Relaxed structures from a DFT study of Mn on Ni's site at the 1/2⟨110⟩ edge dislocation in Ni (Fm-3m)

They can include metastable forms and reference structures, such as a clean host or a free molecule. Learned potentials proposed many of the starting structures, and made any amorphous part.

The defect in the dipole's cell (MnNi743, net moment 472 μB), relaxed in RPBE with the first 502 atoms held:
744
Lattice="39.1815 0 0 0.065 24.6281 2.177 0 0 8.7077" pbc="T T T"
Ni 13.014 1.258 0.639
Ni 28.683 6.847 0.636
Ni 23.668 6.92 0.636
Ni 26.174 6.865 0.636
Ni 31.193 6.863 0.636
Ni 33.701 6.915 0.635
Ni 21.172 7.009 0.636
Ni 36.202 7.001 0.634
Ni 18.698 7.128 0.649
Ni 38.684 7.111 0.64
Ni 26.06 0.731 0.725
Ni 28.665 0.705 0.728
Ni 31.269 0.728 0.726
Ni 23.46 0.802 0.715
Ni 33.866 0.796 0.716
Ni 20.858 0.911 0.698
Ni 36.464 0.9 0.699
Ni 18.248 1.038 0.679
Ni 39.068 1.021 0.682
Ni 15.633 1.165 0.658
Ni 1.95 7.242 0.672
Ni 16.267 7.271 0.694
Ni 4.35 7.377 0.751
Ni 13.881 7.39 0.792
Ni 6.726 7.414 0.866
Ni 9.112 7.386 0.933
Ni 11.504 7.396 0.901
Ni 17.029 3.124 1.344
Ni 3.725 3.226 1.322
Ni 14.4 3.247 1.309
Ni 6.372 3.305 1.284
Ni 9.052 3.316 1.261
Ni 11.738 3.307 1.273
Ni 25.069 15.135 1.347
Ni 24.807 2.797 1.403
Ni 27.382 2.752 1.409
Ni 29.956 2.751 1.409
Ni 32.53 2.794 1.404
Ni 22.227 2.881 1.39
Ni 35.106 2.874 1.392
Ni 19.637 2.994 1.37
Ni 37.691 2.981 1.375
Ni 1.107 3.103 1.352
Ni 24.971 8.947 1.364
Ni 27.45 8.913 1.356
Ni 29.931 8.911 1.356
Ni 32.411 8.943 1.363
Ni 22.498 9.021 1.375
Ni 34.887 9.013 1.372
Ni 20.04 9.131 1.393
Ni 37.35 9.117 1.386
Ni 0.614 9.246 1.412
Ni 17.6 9.268 1.424
Ni 32.336 15.127 1.351
Ni 22.64 15.215 1.405
Ni 34.765 15.207 1.408
Ni 20.211 15.354 1.45
Ni 15.171 9.404 1.471
Ni 12.743 9.474 1.529
Ni 17.768 15.489 1.479
Ni 7.706 5.32 1.839
Ni 10.4 5.315 1.826
Ni 4.979 5.29 1.928
Ni 13.115 5.297 1.888
Ni 28.704 17.22 1.934
Ni 18.449 5.08 2.047
Ni 2.304 5.186 2.016
Ni 15.824 5.208 1.991
Ni 26.314 17.205 1.98
Ni 31.092 17.194 1.988
Ni 26.131 4.813 2.101
Ni 28.675 4.793 2.104
Ni 31.219 4.811 2.102
Ni 23.583 4.872 2.093
Ni 33.765 4.868 2.095
Ni 21.026 4.964 2.076
Ni 36.318 4.956 2.081
Ni 38.884 5.065 2.058
Ni 23.775 11.042 2.103
Ni 26.235 10.99 2.083
Ni 28.695 10.974 2.074
Ni 31.156 10.986 2.083
Ni 33.618 11.035 2.101
Ni 21.322 11.14 2.126
Ni 36.073 11.129 2.122
Ni 23.938 17.223 2.092
Ni 33.468 17.216 2.102
Ni 18.88 11.273 2.152
Ni 16.441 11.41 2.183
Ni 21.547 17.353 2.184
Ni 19.109 17.493 2.223
Ni 27.405 23.308 2.239
Ni 30.05 23.306 2.238
Ni 24.772 23.355 2.228
Ni 32.679 23.351 2.227
Ni 35.293 23.446 2.207
Ni 22.154 23.455 2.208
Ni 19.539 23.582 2.188
Ni 16.931 23.709 2.169
Ni 16.941 1.103 2.846
Ni 14.324 1.217 2.825
Ni 29.938 6.85 2.813
Ni 24.92 6.888 2.813
Ni 27.428 6.852 2.813
Ni 32.447 6.885 2.813
Ni 22.418 6.961 2.812
Ni 34.953 6.954 2.812
Ni 19.931 7.065 2.817
Ni 37.446 7.053 2.812
Ni 0.732 7.174 2.829
Ni 17.476 7.196 2.843
Ni 27.479 13.049 2.788
Ni 29.92 13.046 2.789
Ni 25.035 13.074 2.814
Ni 32.365 13.067 2.815
Ni 34.812 13.142 2.85
Ni 22.589 13.151 2.85
Ni 27.362 0.712 2.904
Ni 29.968 0.711 2.905
Ni 24.76 0.761 2.898
Ni 32.568 0.757 2.899
Ni 35.164 0.845 2.885
Ni 22.16 0.853 2.884
Ni 19.554 0.973 2.865
Ni 37.765 0.959 2.868
Ni 3.156 7.313 2.882
Ni 15.07 7.342 2.914
Ni 20.15 13.279 2.883
Ni 17.709 13.417 2.911
Ni 5.539 7.412 2.986
Ni 12.693 7.405 3.028
Ni 20.642 19.477 3.014
Ni 18.051 19.599 2.978
Ni 7.917 7.398 3.088
Ni 10.31 7.385 3.107
Ni 34.149 19.347 3.078
Ni 23.295 19.355 3.089
Ni 26.022 19.294 3.191
Ni 28.723 19.287 3.222
Ni 31.426 19.287 3.182
Ni 7.709 3.316 3.446
Ni 10.396 3.313 3.439
Ni 38.988 3.041 3.541
Ni 18.335 3.058 3.535
Ni 2.413 3.166 3.515
Ni 15.718 3.189 3.505
Ni 5.044 3.275 3.48
Ni 13.074 3.287 3.467
Ni 26.21 8.926 3.536
Ni 28.69 8.908 3.532
Ni 31.171 8.923 3.536
Ni 23.733 8.979 3.546
Ni 33.65 8.973 3.544
Ni 26.282 15.124 3.499
Ni 28.702 15.123 3.478
Ni 31.123 15.117 3.502
Ni 28.669 2.746 3.586
Ni 23.518 2.835 3.574
Ni 26.095 2.769 3.584
Ni 31.243 2.767 3.585
Ni 33.817 2.83 3.576
Ni 20.934 2.935 3.558
Ni 36.397 2.925 3.561
Ni 21.267 9.072 3.56
Ni 36.121 9.061 3.555
Ni 18.818 9.197 3.583
Ni 38.576 9.179 3.574
Ni 16.385 9.34 3.623
Ni 23.854 15.164 3.553
Ni 33.551 15.156 3.557
Ni 21.427 15.282 3.606
Ni 35.98 15.273 3.609
Ni 18.992 15.424 3.644
Ni 13.957 9.45 3.677
Ni 16.54 15.546 3.665
Ni 32.739 21.32 3.747
Ni 22.068 21.431 3.714
Ni 35.373 21.423 3.711
Ni 19.453 21.563 3.685
Ni 16.857 21.684 3.663
Ni 24.708 21.325 3.751
Ni 27.382 21.292 3.781
Ni 30.07 21.288 3.779
Ni 9.055 5.318 4.001
Ni 11.751 5.312 4.023
Ni 6.346 5.315 4.052
Ni 14.48 5.262 4.12
Ni 27.507 17.217 4.121
Ni 29.9 17.211 4.126
Ni 19.742 5.019 4.241
Ni 37.598 5.008 4.248
Ni 0.997 5.125 4.218
Ni 17.145 5.144 4.201
Ni 3.63 5.245 4.156
Ni 25.125 17.199 4.21
Ni 32.28 17.189 4.22
Ni 24.858 4.838 4.275
Ni 27.404 4.798 4.28
Ni 29.947 4.797 4.28
Ni 32.491 4.835 4.277
Ni 22.306 4.915 4.263
Ni 35.04 4.909 4.266
Ni 25.005 11.011 4.269
Ni 27.465 10.979 4.253
Ni 29.926 10.977 4.254
Ni 32.387 11.005 4.269
Ni 22.548 11.086 4.291
Ni 34.847 11.077 4.288
Ni 20.1 11.204 4.315
Ni 37.297 11.19 4.31
Ni 17.661 11.343 4.344
Ni 22.747 17.28 4.322
Ni 34.66 17.274 4.329
Ni 15.63 23.765 4.337
Ni 15.22 11.467 4.377
Ni 20.335 17.426 4.386
Ni 17.874 17.554 4.407
Ni 26.086 23.325 4.412
Ni 28.728 23.302 4.417
Ni 31.367 23.322 4.411
Ni 23.463 23.399 4.395
Ni 33.986 23.393 4.394
Ni 20.846 23.517 4.375
Ni 36.598 23.506 4.375
Ni 18.234 23.647 4.355
Ni 18.248 1.038 5.032
Ni 39.068 1.021 5.036
Ni 15.633 1.165 5.012
Ni 13.014 1.258 4.993
Ni 28.683 6.847 4.99
Ni 23.668 6.92 4.989
Ni 26.174 6.865 4.99
Ni 31.193 6.863 4.99
Ni 33.701 6.915 4.989
Ni 21.172 7.009 4.99
Ni 36.202 7.001 4.988
Ni 18.698 7.128 5.003
Ni 38.684 7.111 4.994
Ni 1.95 7.242 5.026
Ni 16.267 7.271 5.048
Ni 28.699 13.046 4.962
Ni 23.811 13.104 5.009
Ni 26.257 13.056 4.975
Ni 31.142 13.051 4.976
Ni 33.589 13.097 5.01
Ni 21.369 13.211 5.044
Ni 36.033 13.2 5.043
Ni 26.06 0.731 5.079
Ni 28.665 0.706 5.082
Ni 31.269 0.728 5.08
Ni 23.46 0.802 5.069
Ni 33.866 0.796 5.069
Ni 20.858 0.911 5.052
Ni 36.464 0.9 5.053
Ni 4.35 7.376 5.105
Ni 13.881 7.39 5.146
Ni 18.93 13.349 5.075
Ni 16.486 13.479 5.1
Ni 16.768 19.653 5.144
Ni 6.726 7.414 5.22
Ni 21.957 19.413 5.221
Ni 35.48 19.403 5.214
Ni 19.341 19.54 5.171
Ni 9.112 7.386 5.287
Ni 11.504 7.395 5.255
Ni 24.656 19.314 5.321
Ni 32.793 19.306 5.309
Ni 27.377 19.29 5.393
Ni 30.069 19.285 5.389
Ni 6.372 3.305 5.638
Ni 9.051 3.316 5.615
Ni 11.738 3.307 5.626
Ni 22.227 2.881 5.744
Ni 35.106 2.874 5.746
Ni 19.637 2.994 5.724
Ni 37.691 2.981 5.728
Ni 1.107 3.103 5.706
Ni 17.029 3.124 5.698
Ni 3.725 3.226 5.675
Ni 14.4 3.247 5.663
Ni 24.971 8.947 5.717
Ni 27.45 8.913 5.71
Ni 29.931 8.911 5.71
Ni 32.411 8.943 5.716
Ni 22.498 9.021 5.729
Ni 34.887 9.013 5.726
Ni 20.04 9.131 5.746
Ni 37.35 9.117 5.739
Ni 25.069 15.135 5.701
Ni 27.492 15.124 5.66
Ni 29.911 15.119 5.662
Ni 32.336 15.127 5.705
Ni 24.807 2.797 5.757
Ni 27.382 2.752 5.762
Ni 29.956 2.751 5.763
Ni 32.53 2.794 5.758
Ni 0.614 9.246 5.765
Ni 17.6 9.268 5.778
Ni 15.171 9.404 5.825
Ni 22.64 15.215 5.758
Ni 34.765 15.207 5.761
Ni 20.211 15.354 5.804
Ni 17.768 15.489 5.833
Ni 18.153 21.625 5.85
Ni 12.743 9.474 5.883
Ni 26.041 21.301 5.946
Ni 31.409 21.295 5.943
Ni 23.384 21.371 5.908
Ni 34.06 21.365 5.905
Ni 20.758 21.497 5.875
Ni 28.726 21.289 5.962
Ni 7.706 5.32 6.193
Ni 10.4 5.315 6.18
Ni 13.115 5.297 6.241
Ni 15.824 5.208 6.345
Ni 4.98 5.29 6.282
Ni 26.314 17.205 6.333
Ni 28.704 17.22 6.288
Ni 31.092 17.194 6.342
Ni 23.583 4.872 6.447
Ni 33.765 4.868 6.449
Ni 21.026 4.964 6.43
Ni 36.318 4.956 6.435
Ni 18.449 5.08 6.401
Ni 38.884 5.065 6.412
Ni 2.304 5.186 6.37
Ni 26.235 10.99 6.437
Ni 28.695 10.974 6.428
Ni 31.156 10.986 6.437
Ni 23.938 17.223 6.446
Ni 26.131 4.813 6.455
Ni 28.675 4.793 6.458
Ni 31.219 4.811 6.456
Ni 23.775 11.042 6.457
Ni 33.618 11.035 6.455
Ni 21.322 11.14 6.479
Ni 36.073 11.129 6.476
Ni 18.88 11.273 6.506
Ni 16.441 11.41 6.537
Ni 33.468 17.216 6.456
Ni 21.547 17.353 6.537
Ni 19.539 23.582 6.542
Ni 16.931 23.709 6.523
Ni 19.109 17.493 6.577
Ni 27.405 23.308 6.593
Ni 30.05 23.306 6.592
Ni 24.772 23.355 6.582
Ni 32.679 23.351 6.581
Ni 35.293 23.446 6.561
Ni 22.154 23.455 6.562
Ni 27.479 13.049 7.142
Ni 29.92 13.046 7.142
Ni 35.164 0.845 7.239
Ni 22.16 0.853 7.238
Ni 19.554 0.973 7.219
Ni 37.765 0.959 7.222
Ni 16.941 1.103 7.2
Ni 14.324 1.217 7.179
Ni 29.938 6.85 7.167
Ni 24.92 6.888 7.167
Ni 27.428 6.852 7.167
Ni 32.447 6.885 7.167
Ni 22.418 6.961 7.166
Ni 34.953 6.954 7.166
Ni 19.931 7.065 7.171
Ni 37.446 7.053 7.167
Ni 0.732 7.174 7.183
Ni 17.476 7.196 7.197
Ni 3.156 7.313 7.236
Ni 25.035 13.074 7.168
Ni 32.365 13.067 7.169
Ni 34.812 13.142 7.204
Ni 22.589 13.151 7.204
Ni 20.15 13.279 7.237
Ni 27.362 0.712 7.258
Ni 29.968 0.711 7.259
Ni 24.76 0.761 7.252
Ni 32.568 0.757 7.253
Ni 15.07 7.342 7.268
Ni 5.539 7.412 7.34
Ni 17.709 13.417 7.265
Ni 18.051 19.599 7.332
Ni 7.917 7.398 7.442
Ni 12.694 7.405 7.382
Ni 34.149 19.347 7.432
Ni 23.294 19.354 7.442
Ni 20.642 19.477 7.368
Ni 10.31 7.385 7.461
Ni 26.022 19.294 7.545
Ni 31.426 19.287 7.536
Ni 28.723 19.288 7.576
Ni 5.044 3.275 7.834
Ni 7.709 3.316 7.8
Ni 10.396 3.314 7.793
Ni 13.074 3.287 7.821
Ni 28.702 15.123 7.833
Ni 28.669 2.746 7.94
Ni 23.518 2.835 7.928
Ni 26.095 2.769 7.938
Ni 31.243 2.767 7.939
Ni 33.817 2.83 7.93
Ni 20.934 2.935 7.912
Ni 36.397 2.925 7.915
Ni 38.988 3.041 7.895
Ni 18.335 3.058 7.889
Ni 2.413 3.167 7.869
Ni 15.718 3.19 7.859
Ni 26.21 8.926 7.89
Ni 28.69 8.908 7.886
Ni 31.171 8.923 7.89
Ni 23.733 8.979 7.9
Ni 33.65 8.973 7.898
Ni 21.267 9.072 7.914
Ni 36.121 9.061 7.909
Ni 18.818 9.197 7.937
Ni 38.576 9.179 7.928
Ni 26.282 15.124 7.853
Ni 31.123 15.117 7.856
Ni 23.854 15.164 7.907
Ni 33.551 15.156 7.911
Ni 16.385 9.34 7.977
Ni 13.957 9.45 8.031
Ni 21.427 15.282 7.961
Ni 35.98 15.273 7.963
Ni 18.992 15.424 7.998
Ni 16.54 15.546 8.019
Ni 19.453 21.563 8.038
Ni 16.857 21.684 8.016
Ni 24.707 21.325 8.105
Ni 27.382 21.292 8.135
Ni 30.069 21.288 8.133
Ni 32.739 21.32 8.101
Ni 22.068 21.431 8.067
Ni 35.373 21.423 8.065
Ni 6.346 5.315 8.406
Ni 9.054 5.318 8.355
Ni 11.751 5.312 8.377
Ni 3.63 5.245 8.51
Ni 14.48 5.262 8.474
Ni 27.507 17.217 8.475
Ni 29.901 17.211 8.48
Ni 24.858 4.838 8.629
Ni 27.404 4.798 8.634
Ni 29.947 4.797 8.635
Ni 32.491 4.835 8.631
Ni 22.306 4.915 8.617
Ni 35.04 4.909 8.62
Ni 19.742 5.019 8.595
Ni 37.598 5.008 8.602
Ni 0.997 5.125 8.572
Ni 17.145 5.144 8.556
Ni 25.005 11.011 8.623
Ni 27.465 10.979 8.608
Ni 29.926 10.976 8.608
Ni 32.387 11.005 8.623
Ni 22.548 11.086 8.645
Ni 34.847 11.077 8.642
Ni 25.125 17.2 8.564
Ni 32.28 17.189 8.575
Ni 20.1 11.204 8.669
Ni 37.297 11.19 8.664
Ni 17.661 11.343 8.698
Ni 15.22 11.467 8.731
Ni 22.747 17.28 8.676
Ni 34.66 17.274 8.683
Ni 20.335 17.426 8.74
Ni 23.463 23.399 8.749
Ni 33.986 23.393 8.749
Ni 20.846 23.517 8.729
Ni 36.598 23.506 8.729
Ni 18.234 23.647 8.709
Ni 15.63 23.765 8.691
Ni 17.874 17.554 8.761
Ni 26.086 23.325 8.766
Ni 28.728 23.303 8.771
Ni 31.367 23.322 8.765
Ni 28.699 13.046 9.315
Ni 26.258 13.056 9.329
Ni 31.142 13.051 9.331
Ni 23.811 13.104 9.363
Ni 33.589 13.097 9.364
Ni 21.369 13.211 9.398
Ni 36.033 13.2 9.397
Ni 18.93 13.349 9.429
Ni 16.486 13.479 9.454
Ni 19.341 19.54 9.525
Ni 16.768 19.653 9.498
Ni 21.957 19.413 9.576
Ni 35.48 19.403 9.569
Ni 24.656 19.314 9.675
Ni 27.377 19.289 9.747
Ni 30.069 19.285 9.744
Ni 32.793 19.306 9.663
Ni 27.492 15.124 10.014
Ni 29.911 15.119 10.016
Ni 20.758 21.497 10.229
Ni 18.153 21.625 10.204
Ni 26.041 21.301 10.3
Ni 28.726 21.289 10.316
Ni 31.409 21.295 10.297
Ni 23.384 21.371 10.262
Ni 34.06 21.365 10.259
Ni 5.108 1.246 0.643
Ni 7.734 1.297 0.63
Ni 10.38 1.3 0.629
Ni 2.494 1.145 0.663
Ni 3.046 9.381 1.454
Ni 5.475 9.471 1.51
Ni 37.194 15.341 1.452
Ni 0.455 15.471 1.479
Ni 2.914 15.578 1.493
Ni 5.384 15.639 1.5
Ni 15.309 15.595 1.495
Ni 7.882 15.675 1.508
Ni 10.36 15.691 1.511
Ni 12.837 15.662 1.505
Ni 7.901 9.485 1.558
Ni 10.321 9.48 1.565
Ni 38.518 11.255 2.146
Ni 6.521 23.873 2.142
Ni 9.125 23.901 2.139
Ni 11.729 23.88 2.142
Ni 1.777 11.388 2.175
Ni 4.219 11.495 2.208
Ni 6.668 11.547 2.243
Ni 13.998 11.509 2.218
Ni 35.861 17.344 2.189
Ni 38.3 17.478 2.225
Ni 1.59 17.591 2.234
Ni 16.633 17.608 2.233
Ni 4.081 17.681 2.233
Mn 6.609 17.739 2.232
Ni 11.638 17.743 2.232
Ni 14.137 17.693 2.233
Ni 9.138 17.759 2.233
Ni 37.902 23.568 2.189
Ni 1.325 23.69 2.17
Ni 3.922 23.799 2.153
Ni 14.33 23.814 2.152
Ni 9.111 11.557 2.261
Ni 11.552 11.55 2.251
Ni 1.189 1.084 2.85
Ni 3.801 1.2 2.83
Ni 6.419 1.278 2.812
Ni 9.056 1.303 2.805
Ni 11.7 1.285 2.81
Ni 37.252 13.265 2.881
Ni 0.512 13.399 2.908
Ni 2.961 13.516 2.931
Ni 15.26 13.531 2.934
Ni 5.293 19.779 2.949
Ni 7.861 19.822 2.945
Ni 10.399 19.812 2.943
Ni 12.941 19.774 2.947
Ni 5.419 13.588 2.952
Ni 7.882 13.62 2.969
Ni 10.342 13.628 2.97
Ni 12.803 13.6 2.956
Ni 36.79 19.465 3.01
Ni 0.192 19.583 2.978
Ni 2.749 19.688 2.958
Ni 15.49 19.701 2.958
Ni 1.832 9.314 3.608
Ni 38.415 15.409 3.644
Ni 3.968 21.773 3.649
Ni 6.55 21.839 3.636
Ni 11.7 21.842 3.638
Ni 14.275 21.78 3.647
Ni 9.13 21.868 3.637
Ni 4.26 9.436 3.658
Ni 6.689 9.486 3.715
Ni 9.111 9.482 3.744
Ni 11.531 9.481 3.729
Ni 1.686 15.53 3.665
Ni 4.157 15.625 3.675
Ni 14.073 15.634 3.677
Ni 6.633 15.663 3.697
Ni 9.112 15.699 3.689
Ni 11.596 15.683 3.686
Ni 37.982 21.549 3.684
Ni 1.391 21.668 3.664
Ni 0.557 11.322 4.337
Ni 2.622 23.749 4.34
Ni 5.221 23.841 4.323
Ni 7.822 23.893 4.316
Ni 10.429 23.898 4.318
Ni 13.03 23.853 4.323
Ni 2.997 11.449 4.368
Ni 5.443 11.529 4.403
Ni 12.774 11.536 4.413
Ni 7.89 11.556 4.433
Ni 10.331 11.557 4.436
Ni 37.076 17.414 4.389
Ni 0.355 17.538 4.409
Ni 2.843 17.641 4.411
Ni 5.344 17.713 4.422
Ni 12.885 17.723 4.41
Ni 15.386 17.654 4.41
Ni 7.874 17.753 4.423
Ni 10.38 17.757 4.41
Ni 39.204 23.631 4.357
Ni 2.495 1.143 5.017
Ni 5.108 1.245 4.997
Ni 7.734 1.296 4.984
Ni 10.379 1.299 4.983
Ni 38.472 13.333 5.072
Ni 1.735 13.461 5.097
Ni 4.19 13.561 5.118
Ni 6.651 13.607 5.143
Ni 9.112 13.631 5.148
Ni 11.572 13.618 5.141
Ni 14.032 13.571 5.122
Ni 1.474 19.637 5.144
Ni 4.025 19.73 5.128
Ni 14.214 19.742 5.129
Ni 6.578 19.787 5.112
Ni 9.128 19.815 5.118
Ni 11.668 19.797 5.122
Ni 38.087 19.525 5.168
Ni 3.046 9.381 5.808
Ni 37.195 15.341 5.806
Ni 0.457 15.472 5.833
Ni 2.917 15.58 5.847
Ni 15.308 15.595 5.849
Ni 2.683 21.72 5.832
Ni 15.565 21.736 5.831
Ni 5.262 21.804 5.815
Ni 12.987 21.816 5.819
Ni 7.837 21.852 5.809
Ni 10.413 21.857 5.814
Ni 5.475 9.472 5.864
Ni 7.901 9.486 5.912
Ni 10.321 9.48 5.919
Ni 5.393 15.653 5.864
Ni 7.874 15.69 5.871
Ni 10.356 15.693 5.865
Ni 12.836 15.663 5.859
Ni 36.68 21.485 5.874
Ni 0.098 21.61 5.85
Ni 38.518 11.255 6.5
Ni 1.776 11.388 6.529
Ni 35.861 17.345 6.542
Ni 37.902 23.568 6.543
Ni 1.324 23.691 6.525
Ni 3.924 23.797 6.507
Ni 14.33 23.814 6.506
Ni 6.521 23.872 6.495
Ni 9.123 23.899 6.493
Ni 11.73 23.88 6.497
Ni 4.22 11.498 6.562
Ni 6.667 11.549 6.598
Ni 13.998 11.509 6.572
Ni 9.111 11.559 6.615
Ni 11.552 11.55 6.604
Ni 38.302 17.478 6.579
Ni 1.597 17.591 6.588
Ni 16.633 17.608 6.587
Ni 4.09 17.68 6.586
Ni 6.609 17.737 6.585
Ni 11.632 17.743 6.586
Ni 14.136 17.693 6.587
Ni 9.129 17.758 6.586
Ni 1.19 1.083 7.204
Ni 3.8 1.2 7.184
Ni 6.419 1.278 7.166
Ni 9.056 1.303 7.159
Ni 11.699 1.285 7.163
Ni 37.252 13.265 7.235
Ni 0.511 13.398 7.262
Ni 2.96 13.515 7.284
Ni 15.261 13.531 7.288
Ni 5.419 13.592 7.307
Ni 7.882 13.626 7.324
Ni 10.343 13.627 7.323
Ni 12.803 13.599 7.309
Ni 0.193 19.583 7.331
Ni 2.753 19.685 7.313
Ni 15.489 19.701 7.312
Ni 5.304 19.764 7.293
Ni 7.851 19.807 7.288
Ni 10.395 19.81 7.297
Ni 12.94 19.774 7.301
Ni 36.79 19.465 7.364
Ni 1.831 9.314 7.962
Ni 4.26 9.437 8.011
Ni 38.414 15.409 7.998
Ni 1.684 15.529 8.018
Ni 4.15 15.62 8.03
Ni 14.073 15.634 8.031
Ni 6.633 15.68 8.045
Ni 9.119 15.694 8.043
Ni 11.598 15.682 8.04
Ni 37.982 21.549 8.038
Ni 1.393 21.666 8.017
Ni 3.976 21.765 8
Ni 6.55 21.84 7.984
Ni 11.698 21.841 7.992
Ni 14.275 21.78 8.001
Ni 9.123 21.859 7.989
Ni 6.689 9.486 8.068
Ni 9.111 9.481 8.097
Ni 11.531 9.48 8.083
Ni 0.556 11.322 8.691
Ni 2.996 11.447 8.721
Ni 37.076 17.414 8.743
Ni 5.345 17.714 8.749
Ni 7.873 17.752 8.749
Ni 39.205 23.63 8.71
Ni 2.625 23.747 8.692
Ni 5.221 23.841 8.677
Ni 7.822 23.893 8.67
Ni 10.427 23.895 8.671
Ni 13.03 23.852 8.677
Ni 5.443 11.528 8.757
Ni 12.775 11.535 8.767
Ni 7.89 11.555 8.786
Ni 10.332 11.555 8.79
Ni 0.355 17.537 8.762
Ni 2.843 17.638 8.763
Ni 12.885 17.722 8.763
Ni 15.386 17.654 8.764
Ni 10.379 17.754 8.762
Ni 38.472 13.332 9.426
Ni 1.733 13.46 9.45
Ni 4.185 13.552 9.47
Ni 6.65 13.608 9.492
Ni 9.116 13.621 9.5
Ni 11.574 13.616 9.495
Ni 14.033 13.571 9.476
Ni 38.088 19.525 9.522
Ni 1.476 19.636 9.497
Ni 4.033 19.726 9.482
Ni 14.213 19.741 9.482
Ni 6.578 19.804 9.461
Ni 9.119 19.81 9.472
Ni 11.666 19.796 9.475
Ni 36.68 21.485 10.227
Ni 0.099 21.609 10.204
Ni 2.686 21.718 10.184
Ni 15.565 21.736 10.184
Ni 5.262 21.809 10.17
Ni 12.986 21.816 10.172
Ni 7.838 21.857 10.165
Ni 10.41 21.855 10.166
